Relaxed surfaces of AlZn5O5N19In18 (Pm)

Miller indices refer to the conventional cell with roughly a = 5.6 Å, b = 20.9 Å, c = 6.0 Å, beta = 90.0°. A slab's termination, or an adsorbate's site, needn't be the most stable one. Unless it was free, the lattice is the bulk crystal's, which may come from another functional.

A (010) slab (1 Al, 18 In, 19 N, 5 O and 5 Zn atoms), relaxed in r2SCAN+rVV10 with the first 24 atoms held:
48
Lattice="5.5662 0 0 0.0065 5.9721 0 0 0 33.5613" pbc="T T F"
Zn 2.678 1.941 12.47
N 0.686 2.242 12.47
O 3.708 3.973 12.47
Al 5.57 3.978 12.47
N 0.591 4.916 14.006
N 3.386 1.034 14.102
In 5.533 1.043 14.102
In 2.745 4.989 14.154
N 0.617 1.954 15.935
In 2.766 1.953 15.93
N 3.406 3.999 15.916
In 5.559 4 15.895
In 5.514 0.985 17.703
N 0.601 4.917 17.737
In 2.741 4.973 17.7
N 3.379 1.034 17.77
Zn 2.777 1.958 19.412
O 0.686 2.062 19.411
O 3.472 3.895 19.404
Zn 5.568 4 19.395
N 0.601 4.92 21.047
N 3.38 1.036 21.057
In 5.516 0.985 21.114
In 2.739 4.974 21.112
N 3.37 1.077 7.119
N 0.596 4.889 7.184
In 5.412 0.859 7.351
In 2.643 5.112 7.353
N 0.62 1.955 8.998
In 2.765 1.97 8.978
N 3.408 4.006 9.02
In 5.558 3.992 9.026
N 3.381 1.045 10.828
In 5.529 1.041 10.844
In 2.742 4.996 10.795
N 0.588 4.914 10.935
N 0.609 1.944 22.904
In 2.76 1.965 22.878
N 3.394 4.012 22.901
In 5.546 3.993 22.872
N 3.384 1.028 24.731
In 5.508 0.965 24.72
N 0.606 4.927 24.726
In 2.729 4.992 24.718
Zn 2.587 2.2 26.046
Zn 5.372 3.758 26.041
O 0.713 2.105 26.299
O 3.498 3.851 26.298

A (010) slab (1 Al, 18 In, 19 N, 5 O and 5 Zn atoms), relaxed in r2SCAN+rVV10 with the first 24 atoms held:
48
Lattice="5.5662 0 0 0.0065 5.9721 0 0 0 33.5507" pbc="T T F"
In 2.745 4.989 12.428
N 3.386 1.034 12.48
In 5.533 1.043 12.48
N 0.591 4.916 12.576
Zn 2.678 1.941 14.112
N 0.686 2.242 14.112
O 3.708 3.973 14.112
Al 5.57 3.978 14.112
N 0.591 4.916 15.648
N 3.386 1.034 15.744
In 5.533 1.043 15.744
In 2.745 4.989 15.796
In 5.559 4 17.537
N 0.617 1.954 17.577
In 2.766 1.953 17.572
N 3.406 3.999 17.558
In 5.514 0.985 19.345
In 2.741 4.973 19.342
N 3.379 1.034 19.412
N 0.601 4.917 19.379
O 3.472 3.895 21.046
Zn 5.568 4 21.037
Zn 2.777 1.958 21.054
O 0.686 2.062 21.053
O 0.711 2.105 7.247
O 3.502 3.85 7.264
Zn 2.584 2.198 7.5
Zn 5.374 3.755 7.533
N 3.383 1.026 8.811
In 5.506 0.965 8.831
In 2.731 4.992 8.838
N 0.605 4.925 8.855
N 0.606 1.941 10.636
In 2.758 1.959 10.667
N 3.395 4.01 10.658
In 5.551 3.991 10.707
N 3.374 1.045 22.707
N 0.596 4.914 22.692
In 2.735 4.979 22.747
In 5.512 0.981 22.75
N 0.621 1.954 24.544
N 3.407 4.006 24.541
In 2.767 1.972 24.567
In 5.554 3.99 24.557
In 5.415 0.853 26.206
In 2.639 5.109 26.204
N 3.372 1.076 26.419
N 0.594 4.885 26.408

A (001) slab (2 Al, 36 In, 38 N, 10 O and 10 Zn atoms), relaxed in r2SCAN+rVV10 with the first 48 atoms held:
96
Lattice="5.5662 0 0 0 20.8461 0 0 0 24.6302" pbc="T T F"
In 5.514 5.233 10.232
In 5.516 8.645 10.231
In 5.516 12.201 10.231
In 5.514 15.613 10.232
N 3.386 1.632 10.281
In 5.533 1.632 10.289
N 3.379 5.3 10.28
N 3.38 8.587 10.282
N 3.38 12.259 10.282
N 3.379 15.546 10.28
N 3.386 19.214 10.281
In 5.533 19.214 10.289
Zn 2.678 0 11.188
N 0.617 3.466 11.201
In 2.766 3.46 11.2
Zn 2.777 6.942 11.205
N 0.619 10.423 11.205
In 2.768 10.423 11.205
Zn 2.777 13.904 11.205
N 0.617 17.381 11.201
In 2.766 17.386 11.2
O 0.686 6.941 11.308
O 0.686 13.905 11.308
N 0.686 0 11.488
O 3.472 6.935 13.142
O 3.472 13.911 13.142
Al 0.004 0 13.225
O 3.708 0 13.219
N 3.406 3.446 13.246
In 5.559 3.426 13.247
Zn 0.002 6.925 13.246
N 3.405 10.423 13.247
In 5.555 10.423 13.249
Zn 0.002 13.921 13.246
N 3.406 17.4 13.246
In 5.559 17.421 13.247
N 0.591 1.536 14.162
In 2.745 1.684 14.235
In 2.741 5.23 14.22
N 0.601 5.267 14.164
N 0.601 8.577 14.166
In 2.739 8.642 14.22
In 2.739 12.204 14.22
N 0.601 12.269 14.166
N 0.601 15.579 14.164
In 2.741 15.616 14.22
In 2.745 19.162 14.235
N 0.591 19.31 14.162
N 3.358 3.445 7.162
N 3.382 10.423 7.164
N 3.358 17.401 7.162
O 3.546 6.933 7.323
O 3.546 13.913 7.323
O 3.697 0 7.39
In 5.403 3.456 7.39
In 5.426 10.423 7.389
In 5.403 17.39 7.39
Al 5.402 0 7.639
Zn 5.438 6.938 7.583
Zn 5.438 13.908 7.583
N 0.613 1.564 8.102
N 0.633 5.242 8.147
N 0.633 15.604 8.147
N 0.613 19.282 8.102
In 2.757 1.754 8.235
In 2.768 5.212 8.193
N 0.64 8.606 8.157
In 2.775 8.683 8.188
N 0.64 12.24 8.157
In 2.775 12.163 8.188
In 2.768 15.634 8.193
In 2.757 19.092 8.235
N 3.445 1.667 16.261
In 5.55 5.205 16.268
N 3.422 5.274 16.272
N 3.418 8.618 16.282
In 5.549 8.683 16.268
N 3.418 12.228 16.282
In 5.549 12.163 16.268
N 3.422 15.572 16.272
In 5.55 15.641 16.268
N 3.445 19.179 16.261
In 0.014 1.654 16.374
In 0.014 19.192 16.374
Zn 2.639 0 16.929
Zn 2.654 6.939 16.856
Zn 2.654 13.907 16.856
In 2.648 3.451 17.057
O 0.764 6.95 17.107
In 2.634 10.423 17.062
O 0.764 13.896 17.107
In 2.648 17.395 17.057
N 0.806 0 17.339
N 0.611 3.482 17.252
N 0.592 10.423 17.282
N 0.611 17.364 17.252

A (011) slab (2 Al, 36 In, 38 N, 10 O and 10 Zn atoms), relaxed in r2SCAN+rVV10 with the first 35 atoms held:
96
Lattice="5.5662 0 0 0.0065 21.6847 0 0 0 25.9792" pbc="T T F"
Zn 2.777 13.906 11.051
O 3.708 21.134 11.076
Al 5.57 21.136 11.081
O 0.686 13.935 11.15
N 0.584 1.185 11.559
In 2.739 1.348 11.589
N 3.38 8.54 11.628
In 5.516 8.581 11.563
N 0.619 10.559 12.01
In 2.768 10.559 12.01
N 3.406 17.829 12.05
In 5.559 17.848 12.045
N 0.591 19.917 12.405
In 5.514 5.302 12.503
N 3.379 5.38 12.532
In 2.745 19.795 12.516
O 3.472 14.446 12.911
Zn 2.777 7.213 12.968
Zn 5.568 14.485 13.008
O 0.686 7.24 13.068
N 0.601 16.331 13.434
N 3.386 1.854 13.542
In 2.741 16.382 13.478
In 5.533 1.856 13.551
N 0.617 3.87 13.922
In 2.766 3.864 13.922
N 3.405 11.122 13.973
In 5.555 11.122 13.975
N 0.601 13.149 14.348
In 2.739 13.102 14.418
N 3.393 20.401 14.441
In 5.539 20.403 14.449
O 3.472 7.739 14.833
Zn 2.678 0.535 14.864
Zn 0.002 7.758 14.935
O 3.535 12.83 7.351
N 3.308 0.143 7.588
Zn 5.444 12.942 7.595
N 0.554 14.715 7.667
In 2.579 14.564 7.917
In 5.3 0.353 7.978
N 0.535 2.278 8.11
N 3.37 9.403 8.115
In 2.561 1.936 8.258
In 5.412 9.487 8.349
N 3.295 18.657 8.548
In 2.751 11.344 8.621
N 0.616 11.434 8.596
Zn 2.559 20.429 8.715
In 5.294 18.809 8.897
O 3.533 6.115 9.251
N 0.663 20.653 9.36
Zn 5.432 6.179 9.5
N 0.624 7.955 9.594
In 2.759 8.029 9.587
In 5.496 15.326 9.592
N 3.376 15.274 9.74
In 2.729 17.303 10.031
N 3.371 2.751 10.101
In 5.526 2.759 10.088
N 0.596 17.275 10.087
N 0.606 4.747 10.554
In 2.732 4.732 10.578
In 5.509 12.013 10.598
N 3.367 12.061 10.601
N 0.677 0.619 15.18
N 0.589 9.606 15.39
In 2.731 9.674 15.378
In 5.535 16.91 15.396
N 3.411 16.894 15.452
In 0.011 4.379 15.922
N 3.442 4.421 15.905
N 0.641 18.881 15.874
In 2.79 18.885 15.884
N 0.622 6.393 16.273
In 2.747 6.382 16.391
In 5.554 13.634 16.395
N 3.42 13.699 16.399
Zn 2.658 15.469 16.496
O 0.761 15.547 16.753
O 3.743 1.144 16.946
Al 0.046 1.155 16.893
In 2.625 2.942 17.101
N 0.604 2.87 17.293
N 3.411 10.227 17.391
In 5.546 10.33 17.363
In 2.639 12.176 17.641
In 5.453 19.733 17.658
N 0.597 12.267 17.88
N 3.427 19.434 17.879
In 2.632 21.313 18.035
In 5.378 7.126 18.081
N 0.625 21.614 18.187
N 3.354 6.948 18.337
Zn 2.678 8.73 18.398
O 0.77 8.848 18.651

A (031) slab (3 Al, 54 In, 57 N, 15 O and 15 Zn atoms), relaxed in r2SCAN+rVV10 with the first 57 atoms held:
144
Lattice="5.5662 0 0 0.0194 27.4873 0 0 0 27.4549" pbc="T T F"
In 5.51 3.305 11.141
In 5.514 12.483 11.128
N 3.374 3.295 11.217
N 3.379 12.464 11.209
N 3.393 21.614 11.22
In 5.539 21.619 11.227
N 0.591 17.849 11.699
N 0.595 8.619 11.763
In 2.732 8.604 11.846
N 0.608 26.901 11.796
In 2.745 17.784 11.851
In 2.747 26.91 11.862
N 3.406 15.803 12.249
In 5.559 15.819 12.236
N 3.399 6.62 12.269
In 5.549 6.621 12.27
N 3.413 24.922 12.286
In 5.566 24.907 12.3
Zn 2.771 2.648 12.989
Zn 2.777 11.821 12.98
Zn 2.684 20.968 12.972
O 0.679 2.715 13.068
O 0.686 11.889 13.058
N 0.693 21.163 13.199
N 3.393 19.138 13.347
In 5.508 0.718 13.365
N 3.373 0.801 13.358
In 5.516 9.895 13.351
N 3.38 9.972 13.352
In 5.539 19.144 13.354
N 0.601 15.02 14.132
N 0.595 5.819 14.169
In 2.732 5.904 14.167
In 2.741 15.085 14.151
N 0.597 24.071 14.226
In 2.752 24.231 14.185
O 3.472 13.089 14.444
O 3.466 3.906 14.463
Zn 5.562 3.966 14.548
Zn 5.568 13.165 14.517
O 3.714 22.292 14.512
Al 5.576 22.295 14.516
N 0.619 9.181 15.249
In 2.768 9.181 15.249
N 0.624 18.348 15.24
In 2.773 18.351 15.236
N 0.611 0.009 15.252
In 2.76 0.005 15.254
N 3.38 7.187 15.746
In 5.516 7.198 15.67
N 3.386 16.357 15.738
In 5.521 16.375 15.657
N 3.399 25.506 15.749
In 5.546 25.512 15.756
N 0.597 21.741 16.228
N 0.595 3.307 16.325
N 0.601 12.511 16.292
N 0.59 4.685 7.213
N 0.618 13.922 7.212
N 0.614 22.949 7.262
In 2.635 4.556 7.465
In 2.66 13.776 7.464
In 2.664 22.844 7.487
N 3.386 2.618 7.665
N 3.406 11.829 7.652
N 3.413 20.911 7.699
In 5.451 12.083 7.848
In 5.436 2.833 7.856
In 5.464 21.097 7.91
O 0.725 7.973 8.642
O 0.734 26.287 8.643
In 5.529 6.049 8.732
In 0.011 15.35 8.703
N 0.74 17.319 8.686
In 5.546 24.346 8.746
N 3.397 6.062 8.777
Zn 2.591 7.803 8.82
N 3.443 15.255 8.786
Zn 2.566 16.961 8.787
N 3.414 24.374 8.78
Zn 2.598 26.101 8.822
N 0.593 1.902 9.638
In 2.73 1.998 9.585
N 0.603 11.099 9.607
In 2.74 11.193 9.559
In 2.755 20.302 9.616
N 0.605 20.17 9.718
O 3.461 -0.003 9.925
O 3.47 9.181 9.907
Zn 5.572 9.25 9.949
Zn -0.001 0.04 9.978
Al 0.025 18.383 9.966
O 3.719 18.375 9.981
N 0.6 5.29 10.701
In 2.752 5.278 10.729
N 0.608 14.467 10.69
In 2.761 14.453 10.707
N 0.612 23.615 10.706
In 2.764 23.579 10.734
In 2.736 3.313 16.381
In 2.745 12.482 16.369
In 2.758 21.663 16.38
In 5.558 19.72 16.747
N 3.374 1.322 16.848
In 5.525 1.341 16.776
N 3.394 10.494 16.829
In 5.546 10.531 16.782
N 3.403 19.686 16.81
Zn 2.788 6.57 17.548
Zn 2.798 15.724 17.536
O 0.683 6.599 17.62
O 0.699 15.78 17.602
Zn 2.73 24.879 17.551
N 0.726 25.035 17.735
In 5.51 4.617 17.944
N 3.374 4.698 17.909
In 5.528 13.789 17.936
N 3.391 13.866 17.895
N 3.402 23.038 17.908
In 5.548 23.016 17.954
Zn 5.369 8.004 18.698
N 0.622 9.727 18.737
Zn 5.383 17.177 18.661
N 0.628 18.915 18.691
Al 5.415 26.294 18.666
N 0.573 0.47 18.787
In 2.722 0.581 18.786
In 2.753 9.74 18.79
In 2.759 18.904 18.768
O 3.508 7.799 18.891
O 3.522 16.979 18.865
O 3.706 26.203 18.857
In 2.645 3.774 19.676
In 2.664 12.94 19.668
In 2.668 22.083 19.667
N 0.593 3.951 19.861
N 0.615 13.16 19.86
N 0.62 22.304 19.854
In 5.424 20.379 20.045
In 5.386 2.041 20.075
In 5.424 11.229 20.06
N 3.341 1.905 20.329
N 3.38 11.084 20.323
N 3.383 20.232 20.319
